Relaxed crystal structures

Sn3(P2O7)2 (P21/c), relaxed in HSE06:
{"group": "P2_1/c", "cell": {"a": 9.26, "b": 8.953, "c": 7.975, "beta": 107.22}, "sites": [["Sn", "2a", 0, 0, 0], ["Sn", "4e", 0.298, 0.0739, 0.6871], ["P", "4e", 0.1339, 0.6839, 0.8655], ["P", "4e", 0.3336, 0.4795, 0.7807], ["O", "4e", -0.0032, 0.1361, 0.7942], ["O", "4e", 0.126, 0.6494, 0.3963], ["O", "4e", 0.1463, 0.5945, 1.0288], ["O", "4e", 0.1991, 0.0888, 0.138], ["O", "4e", 0.2847, 0.6493, 0.8105], ["O", "4e", 0.3577, 0.1062, 0.4498], ["O", "4e", 0.5297, -0.013, 0.7828]]}
